Relaxed structures: I41/amd Sn(100) on P63/mcm Zr5Si3(10-10)

5 cells of Sn(100) on 2 of Zr5Si3(10-10), with [010] along [0001]; the film is strained by +0.3% and −4.9% in the plane and +2.2% along its normal. The learned potential PET-MAD placed the film on the substrate, for up to three pairs of terminations. DFT then relaxed up to 6 Å on each side of the interface, with the rest of the substrate held and the rest of the film rigid, and the same atoms of each slab alone.

The interface (Si24Sn40Zr40), relaxed in r2SCAN+rVV10:
104
Lattice="5.5519 0 0 0 15.9706 0 0 0 38.4" pbc="T T F"
Si 4.166 0.907 7.574
Zr 1.386 1.825 7.576
Zr 4.159 6.162 7.574
Si 1.383 7.08 7.572
Si 4.166 8.893 7.574
Zr 1.386 9.811 7.576
Zr 4.159 14.148 7.574
Si 1.383 15.066 7.572
Zr 4.164 2.984 9.23
Zr 1.388 5.001 9.23
Zr 4.164 10.969 9.23
Zr 1.388 12.987 9.23
Zr 0.001 0 9.848
Zr 2.776 0.001 9.845
Zr 0.001 7.985 9.848
Zr 2.776 7.986 9.845
Si 1.389 2.439 10.169
Si 4.163 5.546 10.169
Si 1.389 10.424 10.169
Si 4.163 13.531 10.169
Si 4.165 1.565 11.726
Si 1.39 6.419 11.725
Si 4.165 9.55 11.726
Si 1.39 14.404 11.725
Zr 0.001 3.993 12.099
Zr 2.776 3.994 12.099
Zr 0.001 11.979 12.099
Zr 2.776 11.979 12.099
Zr 1.388 1.014 12.652
Zr 4.164 6.972 12.652
Zr 1.388 8.999 12.652
Zr 4.164 14.957 12.652
Zr 4.164 2.027 14.408
Si 1.388 3.107 14.408
Si 4.164 4.878 14.408
Zr 1.388 5.958 14.408
Zr 4.164 10.013 14.408
Si 1.388 11.092 14.408
Si 4.164 12.864 14.408
Zr 1.388 13.943 14.408
Zr 1.336 1 16.142
Zr 4.205 6.987 16.134
Zr 1.429 8.985 16.134
Zr 4.112 14.972 16.142
Zr 2.769 3.99 16.688
Zr 5.544 4.001 16.742
Zr 2.768 11.97 16.741
Zr 5.545 11.981 16.687
Si 4.081 1.54 17.101
Si 1.473 6.448 17.097
Si 4.249 9.524 17.097
Si 1.304 14.431 17.1
Si 1.403 2.409 18.58
Si 4.105 5.582 18.582
Si 1.33 10.389 18.582
Si 4.18 13.562 18.577
Zr 5.428 0.058 19.092
Zr 0.079 7.899 19.068
Zr 2.854 8.072 19.068
Zr 2.652 15.913 19.089
Zr 4.113 2.995 19.489
Zr 1.412 4.994 19.503
Zr 4.189 10.978 19.504
Zr 1.337 12.977 19.489
Sn 0.57 2.245 21.511
Sn 3.355 13.726 21.501
Sn 5.149 5.704 21.682
Sn 2.378 10.266 21.685
Sn 3.372 0.983 21.771
Sn 2.332 7.036 21.763
Sn 5.11 8.935 21.763
Sn 0.605 14.989 21.773
Sn 2.815 4.019 21.975
Sn 0.045 11.951 21.976
Sn 0.118 2.366 24.625
Sn 2.895 13.604 24.623
Sn 2.977 0.817 24.687
Sn 5.482 5.527 24.686
Sn 2.584 7.26 24.689
Sn 5.36 8.711 24.689
Sn 2.706 10.444 24.687
Sn 0.2 15.154 24.688
Sn 2.766 4.048 24.788
Sn 5.541 11.922 24.789
Sn 2.798 0.675 27.695
Sn 0.023 2.518 27.696
Sn 2.798 3.869 27.695
Sn 0.023 5.712 27.696
Sn 2.798 7.063 27.695
Sn 0.023 8.906 27.696
Sn 2.798 10.257 27.695
Sn 0.023 12.1 27.696
Sn 2.798 13.451 27.695
Sn 0.023 15.294 27.696
Sn 2.797 0.911 30.675
Sn 0.023 2.287 30.674
Sn 2.797 4.105 30.675
Sn 0.023 5.481 30.674
Sn 2.797 7.299 30.675
Sn 0.023 8.675 30.674
Sn 2.797 10.493 30.675
Sn 0.023 11.869 30.674
Sn 2.797 13.687 30.675
Sn 0.023 15.063 30.674

The strained slab of I41/amd Sn(100) alone (Sn40), relaxed in r2SCAN+rVV10:
40
Lattice="5.5519 0 0 0 15.9706 0 0 0 22.4" pbc="T T F"
Sn 2.617 0.811 6.787
Sn 5.393 2.414 6.788
Sn 2.616 4.005 6.79
Sn 5.393 5.608 6.792
Sn 2.617 7.198 6.788
Sn 5.393 8.803 6.787
Sn 2.617 10.393 6.787
Sn 5.393 11.997 6.789
Sn 2.617 13.587 6.788
Sn 5.393 15.19 6.789
Sn 2.617 0.85 9.714
Sn 5.393 2.375 9.715
Sn 2.617 4.044 9.715
Sn 5.393 5.569 9.716
Sn 2.617 7.238 9.714
Sn 5.393 8.763 9.715
Sn 2.617 10.432 9.715
Sn 5.393 11.957 9.716
Sn 2.617 13.626 9.716
Sn 5.393 15.152 9.716
Sn 2.617 0.691 12.691
Sn 5.394 2.533 12.692
Sn 2.617 3.885 12.691
Sn 5.394 5.728 12.692
Sn 2.617 7.079 12.691
Sn 5.394 8.922 12.692
Sn 2.617 10.273 12.691
Sn 5.394 12.116 12.692
Sn 2.617 13.467 12.691
Sn 5.394 15.31 12.692
Sn 2.616 0.927 15.671
Sn 5.393 2.303 15.67
Sn 2.616 4.121 15.671
Sn 5.393 5.497 15.67
Sn 2.616 7.315 15.671
Sn 5.393 8.691 15.67
Sn 2.616 10.509 15.671
Sn 5.393 11.885 15.67
Sn 2.616 13.703 15.671
Sn 5.393 15.079 15.67

The interface (Si24Sn40Zr40), relaxed in r2SCAN+rVV10:
104
Lattice="5.5519 0 0 0 15.9706 0 0 0 38.4" pbc="T T F"
Si 1.388 2.424 7.478
Si 4.164 5.566 7.483
Si 1.388 10.409 7.478
Si 4.164 13.552 7.483
Zr 0.004 0.004 7.836
Zr 2.769 0.005 7.84
Zr 0.004 7.989 7.836
Zr 2.769 7.991 7.84
Zr 4.163 2.988 8.321
Zr 1.382 5.007 8.315
Zr 4.163 10.973 8.321
Zr 1.382 12.992 8.315
Si 4.164 0.918 10.095
Si 1.386 7.067 10.094
Si 4.164 8.903 10.095
Si 1.386 15.052 10.094
Zr 1.387 1.976 10.154
Zr 4.162 6.011 10.155
Zr 1.387 9.961 10.154
Zr 4.162 13.996 10.155
Zr 4.16 2.982 11.87
Zr 1.387 5.004 11.87
Zr 4.16 10.967 11.87
Zr 1.387 12.989 11.87
Zr 0 0 12.419
Zr 2.776 0 12.419
Zr 0 7.985 12.419
Zr 2.776 7.985 12.419
Si 1.388 2.439 12.804
Si 4.164 5.546 12.804
Si 1.388 10.425 12.804
Si 4.164 13.531 12.804
Si 4.164 1.554 14.338
Si 1.388 6.432 14.338
Si 4.164 9.539 14.338
Si 1.388 14.417 14.338
Zr 0 3.993 14.724
Zr 2.776 3.993 14.724
Zr 0 11.978 14.724
Zr 2.776 11.978 14.724
Zr 1.388 1.016 15.293
Zr 4.164 6.971 15.277
Zr 1.388 8.999 15.277
Zr 4.164 14.956 15.291
Zr 4.164 2.006 17.006
Si 4.164 4.823 17.038
Zr 1.388 5.894 16.973
Zr 4.164 10.081 16.973
Si 1.388 11.15 17.039
Zr 1.388 13.967 17.007
Si 1.388 3.082 17.094
Si 4.164 12.891 17.093
Zr 4.164 6.995 18.569
Zr 1.388 8.983 18.572
Zr 1.388 1.058 18.931
Zr 4.163 14.922 18.918
Zr 2.782 4.074 19.448
Zr 5.546 4.073 19.448
Zr 0.006 11.903 19.448
Zr 2.771 11.905 19.447
Si 1.388 6.537 19.518
Si 4.163 9.441 19.519
Si 4.164 1.591 19.617
Si 1.387 14.389 19.616
Sn 4.164 6.643 21.513
Sn 1.388 9.344 21.514
Sn 1.388 2.532 21.788
Sn 4.164 13.455 21.783
Sn 4.164 0.462 22.084
Sn 1.388 5.679 22.084
Sn 4.164 10.307 22.084
Sn 1.388 15.523 22.084
Sn 4.164 3.613 22.16
Sn 1.389 12.376 22.157
Sn 1.388 2.3 24.908
Sn 4.164 7.308 24.944
Sn 1.388 8.687 24.944
Sn 4.164 13.694 24.909
Sn 4.164 4.124 25.006
Sn 1.388 5.481 25.032
Sn 4.164 10.517 25.031
Sn 1.388 11.874 25.006
Sn 4.164 0.891 25.093
Sn 1.388 15.104 25.093
Sn 4.164 0.689 27.996
Sn 1.389 2.531 27.997
Sn 4.164 3.883 27.996
Sn 1.389 5.726 27.997
Sn 4.164 7.077 27.996
Sn 1.389 8.92 27.997
Sn 4.164 10.271 27.996
Sn 1.389 12.114 27.997
Sn 4.164 13.465 27.996
Sn 1.389 15.308 27.997
Sn 4.163 0.924 30.976
Sn 1.388 2.301 30.975
Sn 4.163 4.119 30.976
Sn 1.388 5.495 30.975
Sn 4.163 7.313 30.976
Sn 1.388 8.689 30.975
Sn 4.163 10.507 30.976
Sn 1.388 11.883 30.975
Sn 4.163 13.701 30.976
Sn 1.388 15.077 30.975

The interface (Si24Sn40Zr40), relaxed in r2SCAN+rVV10:
104
Lattice="5.5519 0 0 0 15.9706 0 0 0 38.4" pbc="T T F"
Zr 4.162 2.934 7.595
Zr 1.386 5.057 7.594
Zr 4.162 10.919 7.595
Zr 1.386 13.042 7.594
Zr 0.003 0.003 8.026
Zr 2.774 0.003 8.023
Zr 0.003 7.988 8.026
Zr 2.774 7.988 8.023
Si 1.391 2.45 8.305
Si 4.166 5.539 8.301
Si 1.391 10.436 8.305
Si 4.166 13.525 8.301
Si 1.39 6.458 9.95
Si 1.39 14.443 9.95
Si 4.165 1.529 9.951
Si 4.165 9.514 9.951
Zr 0 3.994 10.288
Zr 2.776 3.995 10.287
Zr 0 11.979 10.288
Zr 2.776 11.98 10.287
Zr 1.387 1.022 10.868
Zr 4.162 6.963 10.867
Zr 1.387 9.007 10.868
Zr 4.162 14.949 10.867
Zr 4.164 2.027 12.61
Si 1.388 3.107 12.61
Si 4.164 4.878 12.61
Zr 1.388 5.958 12.61
Zr 4.164 10.013 12.61
Si 1.388 11.092 12.61
Si 4.164 12.864 12.61
Zr 1.388 13.943 12.61
Zr 1.388 1.014 14.366
Zr 4.164 6.972 14.366
Zr 1.388 8.999 14.366
Zr 4.164 14.957 14.366
Zr 0.008 3.984 14.94
Zr 2.783 3.997 14.904
Zr 2.77 11.969 14.944
Zr 5.547 11.982 14.908
Si 4.183 1.561 15.297
Si 1.363 6.433 15.277
Si 4.145 9.546 15.299
Si 1.415 14.417 15.28
Si 1.487 2.434 16.844
Si 4.112 5.54 16.847
Si 1.297 10.419 16.85
Si 4.221 13.525 16.852
Zr 0.096 0.005 17.204
Zr 2.684 7.987 17.207
Zr 5.461 7.97 17.214
Zr 2.87 15.955 17.215
Zr 1.339 4.996 17.719
Zr 1.442 12.983 17.728
Zr 4.26 2.995 17.793
Zr 4.077 10.979 17.799
Si 4.424 0.919 19.446
Si 1.289 7.051 19.438
Si 3.918 8.894 19.445
Si 1.484 15.046 19.44
Zr 1.702 1.859 19.538
Zr 3.963 6.097 19.544
Zr 1.092 9.83 19.546
Zr 4.36 14.099 19.55
Sn 0.409 4.29 20.537
Sn 2.395 12.256 20.542
Sn 3.269 3.459 21.626
Sn 5.093 11.459 21.629
Sn 5.234 7.88 21.776
Sn 3.074 15.866 21.785
Sn 0.17 1.587 22.047
Sn 2.352 6.287 22.111
Sn 2.623 9.565 22.064
Sn 0.426 14.294 22.105
Sn 2.844 3.549 24.688
Sn 5.463 11.449 24.707
Sn 2.845 0.333 24.839
Sn 5.492 8.231 24.829
Sn 0.101 1.846 24.93
Sn 0.037 5.033 24.904
Sn 2.664 9.969 24.93
Sn 2.733 13.114 24.91
Sn 2.756 6.765 24.961
Sn 5.535 14.624 24.962
Sn 2.771 0.145 27.876
Sn 5.548 1.988 27.877
Sn 2.771 3.339 27.876
Sn 5.548 5.182 27.877
Sn 2.771 6.534 27.876
Sn 5.548 8.376 27.877
Sn 2.771 9.728 27.876
Sn 5.548 11.57 27.877
Sn 2.771 12.922 27.876
Sn 5.548 14.764 27.877
Sn 2.771 0.381 30.856
Sn 5.548 1.758 30.855
Sn 2.771 3.575 30.856
Sn 5.548 4.952 30.855
Sn 2.771 6.769 30.856
Sn 5.548 8.146 30.855
Sn 2.771 9.964 30.856
Sn 5.548 11.34 30.855
Sn 2.771 13.158 30.856
Sn 5.548 14.534 30.855
